Relaxed surfaces of NiSnB2O6 (R-3)

Miller indices refer to the conventional cell with roughly a = 4.7 Å, c = 14.8 Å. A slab's termination, or an adsorbate's site, needn't be the most stable one. Unless it was free, the lattice is the bulk crystal's, which may come from another functional.

A (10-14) slab (8 B, 4 Ni, 24 O and 4 Sn atoms, net moment 8 μB), relaxed in r2SCAN+U:
40
Lattice="4.707 0 0 0 7.3422 0 0 0 24.1276" pbc="T T F"
O 0.799 2.875 7.13
O 3.974 6.495 7.195
O 1.367 0.144 7.811
B 4.658 0.075 7.837
O 3.384 3.728 7.842
B 0.068 3.748 7.879
Ni 2.425 5.663 8.01
Sn 2.306 1.958 8.07
O 4.027 1.053 8.67
O 0.721 4.633 8.742
O 3.047 5.918 9.937
O 1.657 2.242 9.964
Ni 4.68 1.284 10.682
B 2.353 3.148 10.735
O 3.726 3.153 10.682
Sn 0.017 4.968 10.654
O 0.974 6.799 10.68
B 2.35 6.806 10.724
O 3.022 0.346 11.53
O 1.666 4.048 11.504
O 0.687 1.583 12.624
O 4.038 5.286 12.598
B 0 2.483 13.393
O 3.335 2.479 13.445
Ni 2.38 4.348 13.446
B 0.004 6.168 13.404
O 1.379 6.174 13.448
Sn 2.336 0.663 13.473
O 0.696 3.39 14.163
O 4.014 7.056 14.191
O 1.632 0.999 15.385
O 3.034 4.579 15.458
Sn 0.047 3.673 16.057
Ni 4.636 7.31 16.118
B 2.286 1.883 16.248
O 3.676 1.903 16.286
O 0.986 5.488 16.317
B 2.402 5.556 16.29
O 3.087 6.479 16.933
O 1.555 2.757 16.997

A (01-12) slab (6 B, 3 Ni, 18 O and 3 Sn atoms, net moment 6 μB), relaxed in r2SCAN+U:
30
Lattice="4.707 0 0 0 5.6349 0 0 0 27.0738" pbc="T T F"
O 1.148 4.679 8.356
B 4.57 4.64 8.75
O 3.738 0.127 8.964
O 3.951 3.449 9.165
Sn 2.354 4.52 9.927
Ni 4.684 1.687 9.981
O 1.65 2.685 10.664
O 0.809 5.6 10.85
B 2.335 2.138 11.736
O 3.712 2.137 11.735
O 3.365 4.948 11.728
B 0.032 4.973 11.795
O 1.665 1.6 12.809
O 0.69 4.349 12.833
Sn 0 2.554 13.537
Ni 2.354 5.372 13.537
O 4.017 0.759 14.241
O 3.042 3.508 14.264
B 4.675 0.135 15.279
O 1.342 0.161 15.346
O 0.995 2.972 15.339
B 2.372 2.971 15.338
O 3.898 5.144 16.224
O 3.057 2.424 16.41
Sn 2.353 0.589 17.147
Ni 0.023 3.421 17.093
O 0.756 1.66 17.909
O 0.969 4.982 18.109
B 0.137 0.469 18.324
O 3.559 0.429 18.718

A (0001) slab (12 B, 6 Ni, 36 O and 6 Sn atoms, net moment 12 μB), relaxed in r2SCAN+U:
60
Lattice="4.707 0 0 0 8.1528 0 0 0 29.0887" pbc="T T F"
Ni 0.019 0.005 7.7
O 3.929 1.571 8.301
O 3.726 6.694 8.309
O 1.797 8.028 8.269
O 1.349 2.604 8.36
B 0.01 2.752 8.374
O 1.598 5.655 8.404
B 2.343 6.744 8.35
O 4.04 3.9 8.46
Sn 2.338 1.443 9.621
Sn 0.021 5.358 9.604
O 3.307 0.005 10.761
O 0.669 1.183 10.816
O 3.06 5.276 10.84
O 0.663 6.958 10.795
B 4.686 8.145 10.816
O 3.059 2.889 10.874
O 1.006 4.071 10.88
B 2.376 4.087 10.863
Ni 0.012 2.716 12.095
Ni 2.343 6.796 12.056
O 1.658 0.167 13.316
O 3.73 1.343 13.317
B 2.355 1.353 13.32
O 1.673 2.546 13.336
O 4.015 4.251 13.33
O 1.374 5.437 13.329
B 4.705 5.441 13.317
O 4.023 6.637 13.313
Sn 0 0 14.544
Sn 2.354 4.076 14.544
O 0.684 1.516 15.776
B 0.002 2.712 15.771
O 3.333 2.716 15.76
O 0.692 3.902 15.759
O 3.035 5.607 15.753
O 0.977 6.81 15.772
B 2.352 6.8 15.768
O 3.049 7.986 15.773
Ni 2.365 1.356 17.033
Ni 4.695 5.437 16.993
O 1.647 2.876 18.249
B 2.331 4.065 18.226
O 3.701 4.082 18.209
O 1.648 5.264 18.214
B 0.021 0.008 18.273
O 4.044 1.195 18.294
O 4.038 6.97 18.272
O 1.4 8.147 18.327
Sn 4.687 2.795 19.484
Sn 2.369 6.71 19.467
O 0.667 4.253 20.629
B 2.364 1.409 20.739
O 3.109 2.498 20.684
B 4.697 5.401 20.715
O 3.358 5.549 20.729
O 2.91 0.125 20.82
O 0.981 1.459 20.78
O 0.778 6.582 20.788
Ni 4.688 8.148 21.389

A (2-1-16) slab (12 B, 6 Ni, 36 O and 6 Sn atoms, net moment 12 μB), relaxed in r2SCAN+U:
60
Lattice="7.3422 0 0 -3.0176 7.5738 0 0 0 26.4733" pbc="T T F"
O 2.664 6.975 8.458
B 2.136 5.678 8.575
O 2.945 4.616 8.72
O 0.722 5.772 8.657
O 4.646 1.927 8.773
Sn 3.805 0.172 9.111
O 1.886 0.867 9.138
Ni 0.001 0.078 9.191
O 0.754 2.935 9.449
B 1.773 2.18 9.757
B 5.517 2.259 9.77
O 5.519 3.546 10.25
O 6.28 1.265 10.39
O 4.672 6.196 10.483
Sn 3.643 4.335 10.579
O 2.76 2.47 10.719
Ni 0.071 4.299 10.662
O 1.85 5.284 11.121
O 0.925 7.48 11.108
B -1.83 6.56 11.517
B 1.835 6.558 11.604
O 1.147 0.278 12.001
O -0.945 5.639 12.015
O 0.31 3.021 12.303
Ni 2.985 1.223 12.395
Sn 6.68 1.22 12.415
O 2.75 6.947 12.549
O 4.851 2.124 12.697
O 3.968 4.331 12.655
B 4.844 3.412 13.176
B 1.191 3.38 13.297
O 2.067 2.462 13.818
O 1.184 4.669 13.776
O 0.268 7.42 13.924
Sn -0.645 5.573 14.059
Ni 3.05 5.57 14.079
O 5.725 3.772 14.17
O -0.362 1.153 14.458
O -2.454 6.514 14.473
B 4.2 0.234 14.869
B 0.523 0.233 14.956
O 4.186 1.509 15.352
O 2.092 6.886 15.365
Ni 5.964 2.494 15.811
O 3.275 4.323 15.755
Sn 2.392 2.458 15.895
O 1.363 0.597 15.99
O -0.245 5.528 16.084
O 0.517 3.247 16.224
B 0.519 4.533 16.703
B 4.262 4.613 16.717
O 5.281 3.858 17.024
O 4.15 5.926 17.336
Ni -1.308 6.714 17.283
Sn 2.23 6.621 17.362
O 1.39 4.865 17.7
O 5.313 1.021 17.816
O 3.09 2.177 17.754
B 3.899 1.114 17.899
O 0.354 7.392 18.015
